Relaxed structures from a DFT study of tBuOH adsorbed on a free monolayer of MoS2

They can include metastable forms and reference structures, such as a clean host or a free molecule. Learned potentials proposed many of the starting structures, and made any amorphous part.

A slab (C4H10Mo16OS32), relaxed in r2SCAN+rVV10 with the first atom held:
63
Lattice="12.6927 0 0 -6.3464 10.9922 0 0 0 24" pbc="T T F"
S 1.587 0.916 5
S 4.759 0.915 5.001
S 7.932 0.914 5
S 11.106 0.915 4.999
S 0.001 3.662 4.994
S 3.172 3.661 4.997
S 6.346 3.661 4.998
S 9.517 3.66 4.996
S -1.586 6.413 4.995
S 1.587 6.41 4.999
S 4.759 6.411 4.997
S 7.932 6.41 4.997
S -3.172 9.159 4.998
S 0 9.159 5
S 3.172 9.159 5
S 6.345 9.158 4.998
Mo -1.587 4.579 6.546
Mo -0.001 1.832 6.554
Mo 3.174 1.833 6.557
Mo 6.346 1.831 6.556
Mo 9.519 1.83 6.555
Mo 1.587 4.577 6.553
Mo 4.758 4.578 6.551
Mo 7.932 4.578 6.552
Mo -3.173 7.326 6.552
Mo 0 7.326 6.554
Mo 3.173 7.327 6.554
Mo 6.346 7.326 6.553
Mo -4.76 10.073 6.551
Mo -1.587 10.075 6.555
Mo 1.587 10.075 6.556
Mo 4.76 10.075 6.554
S 1.586 0.911 8.107
S 4.759 0.915 8.112
S 7.933 0.915 8.111
S 11.107 0.915 8.111
S -0.005 3.666 8.099
S 3.175 3.666 8.11
S 6.345 3.664 8.109
S 9.521 3.664 8.107
S -1.587 6.408 8.107
S 1.587 6.409 8.11
S 4.759 6.409 8.108
S 7.933 6.41 8.107
S -3.174 9.158 8.109
S -0.001 9.158 8.111
S 3.174 9.158 8.11
S 6.347 9.158 8.109
H -1.192 2.931 10.722
H 1.475 1.79 10.832
O 1.479 2.754 10.812
H 0.175 5.018 10.75
H -0.749 1.549 11.738
C -0.778 2.642 11.69
C 0.603 4.738 11.715
H 1.618 5.134 11.769
C 0.619 3.226 11.868
H -1.453 2.994 12.474
H 0.004 5.197 12.504
C 1.212 2.821 13.214
H 1.258 1.732 13.3
H 2.223 3.217 13.312
H 0.606 3.198 14.04

A slab (C4H10Mo16OS32), relaxed in r2SCAN+rVV10 with the first atom held:
63
Lattice="12.6927 0 0 -6.3464 10.9922 0 0 0 24" pbc="T T F"
S 1.587 0.916 5
S 4.761 0.913 5.003
S 7.933 0.914 5.004
S 11.105 0.915 5.001
S 0 3.663 5.003
S 3.174 3.663 5.003
S 6.346 3.661 5.004
S 9.52 3.661 5.004
S -1.586 6.41 5.004
S 1.586 6.41 5.004
S 4.759 6.409 5.002
S 7.934 6.408 5.002
S -3.171 9.158 5.001
S -0.001 9.158 5.004
S 3.171 9.158 5.002
S 6.346 9.157 5
Mo 0 1.829 6.557
Mo 3.174 1.83 6.557
Mo 6.346 1.829 6.559
Mo 9.52 1.829 6.559
Mo -1.587 4.578 6.559
Mo 1.587 4.578 6.559
Mo 4.76 4.578 6.559
Mo 7.933 4.577 6.558
Mo -3.173 7.327 6.558
Mo 0 7.326 6.56
Mo 3.174 7.326 6.559
Mo 6.347 7.322 6.556
Mo -4.757 10.076 6.553
Mo -1.587 10.074 6.559
Mo 1.586 10.074 6.559
Mo 4.757 10.076 6.555
S 1.588 0.916 8.111
S 4.759 0.914 8.115
S 7.933 0.913 8.115
S 11.107 0.913 8.115
S 0 3.661 8.114
S 3.173 3.661 8.114
S 6.347 3.662 8.115
S 9.52 3.661 8.115
S -1.587 6.41 8.115
S 1.587 6.41 8.115
S 4.76 6.41 8.115
S 7.934 6.408 8.113
S -3.175 9.159 8.115
S -0.001 9.159 8.115
S 3.172 9.159 8.113
S 6.346 9.158 8.099
H -5.688 10.267 10.274
H 7.099 7.887 10.804
H 4.899 9.109 10.771
O -5.547 10.572 11.178
C 7.278 8.242 11.823
C 5.082 9.461 11.791
H 4.601 10.433 11.91
H -4.338 8.349 11.965
C 6.581 9.579 12.055
H 6.908 7.479 12.512
H 4.616 8.752 12.478
C 6.847 10.098 13.457
H 0.026 0.079 13.593
H -4.773 10.214 13.617
H 6.454 9.408 14.204

A slab (C4H10Mo16OS32), relaxed in r2SCAN+rVV10 with the first atom held:
63
Lattice="12.6927 0 0 -6.3464 10.9922 0 0 0 24" pbc="T T F"
S 1.587 0.916 5
S 4.763 0.914 5.005
S 7.934 0.914 5.007
S 11.107 0.915 5.003
S 0.001 3.663 5.006
S 3.175 3.664 5.005
S 6.348 3.663 5.007
S 9.521 3.662 5.007
S -1.585 6.411 5.007
S 1.587 6.411 5.007
S 4.76 6.41 5.006
S 7.935 6.41 5.006
S -3.171 9.158 5.004
S 0.002 9.159 5.007
S 3.173 9.159 5.006
S 6.346 9.158 5.003
Mo 0.001 1.829 6.561
Mo 3.174 1.83 6.556
Mo 6.348 1.831 6.562
Mo 9.523 1.829 6.561
Mo -1.586 4.579 6.561
Mo 1.588 4.579 6.561
Mo 4.761 4.579 6.562
Mo 7.934 4.578 6.562
Mo -3.172 7.327 6.562
Mo 0.001 7.327 6.563
Mo 3.175 7.327 6.562
Mo 6.348 7.327 6.56
Mo -4.758 10.075 6.555
Mo -1.586 10.075 6.561
Mo 1.588 10.075 6.563
Mo 4.761 10.076 6.559
S 1.588 0.913 8.106
S 4.759 0.915 8.116
S 7.936 0.915 8.118
S 11.109 0.914 8.118
S 0 3.662 8.115
S 3.173 3.661 8.116
S 6.347 3.662 8.117
S 9.522 3.661 8.118
S -1.586 6.411 8.118
S 1.588 6.41 8.117
S 4.762 6.411 8.117
S 7.933 6.412 8.117
S -3.174 9.161 8.116
S 0.001 9.159 8.117
S 3.176 9.16 8.117
S 6.348 9.16 8.114
H -5.028 10.494 10.672
H 2.795 1.511 10.758
O 0.145 1.833 10.861
H 0.203 2.792 10.941
C -5.449 10.743 11.648
C 2.401 1.758 11.746
H 6.204 10.409 11.669
C 0.971 1.25 11.889
H 2.439 2.844 11.869
H -4.891 10.203 12.414
H 3.053 1.312 12.5
H -0.636 1.268 13.33
C 0.397 1.611 13.255
H 0.412 2.694 13.403
H 0.978 1.154 14.058

A slab (C4H10Mo16OS32), relaxed in r2SCAN+rVV10 with the first atom held:
63
Lattice="12.6927 0 0 -6.3464 10.9922 0 0 0 24" pbc="T T F"
S 1.587 0.916 5
S 4.763 0.916 5.001
S 7.933 0.916 5.003
S 11.104 0.916 5.001
S 0 3.667 5
S 3.174 3.667 5
S 6.347 3.665 5.003
S 9.52 3.665 5.003
S -1.586 6.413 5.003
S 1.587 6.413 5.004
S 4.76 6.413 5.003
S 7.933 6.412 5.003
S -3.172 9.159 5.002
S 0.001 9.161 5.004
S 3.173 9.161 5.004
S 6.346 9.159 5.002
Mo -0.003 1.835 6.553
Mo 3.177 1.835 6.553
Mo 6.347 1.833 6.558
Mo 9.52 1.833 6.558
Mo -1.586 4.58 6.558
Mo 1.587 4.58 6.557
Mo 4.76 4.58 6.558
Mo 7.933 4.58 6.559
Mo -3.173 7.328 6.559
Mo 0 7.328 6.559
Mo 3.174 7.328 6.559
Mo 6.347 7.328 6.559
Mo -4.759 10.073 6.556
Mo -1.587 10.077 6.558
Mo 1.587 10.077 6.56
Mo 4.761 10.077 6.559
S 1.587 0.917 8.098
S 4.759 0.918 8.113
S 7.933 0.917 8.115
S 11.107 0.918 8.114
S 0 3.665 8.113
S 3.174 3.665 8.113
S 6.346 3.664 8.114
S 9.52 3.664 8.114
S -1.586 6.412 8.114
S 1.587 6.411 8.114
S 4.76 6.412 8.114
S 7.933 6.412 8.114
S -3.173 9.16 8.114
S 0 9.161 8.115
S 3.174 9.161 8.115
S 6.347 9.16 8.114
H 1.575 2.128 10.287
H 0.335 0.076 10.78
H 2.85 0.092 10.77
O 1.578 2.452 11.196
C 0.339 0.461 11.804
C 2.85 0.478 11.794
H -0.556 1.069 11.946
H 3.738 1.099 11.927
C 1.59 1.298 12.057
H -6.054 10.598 12.482
H -3.433 10.616 12.472
C 1.592 1.861 13.468
H 0.703 2.474 13.628
H 2.473 2.486 13.62
H 1.6 1.056 14.203
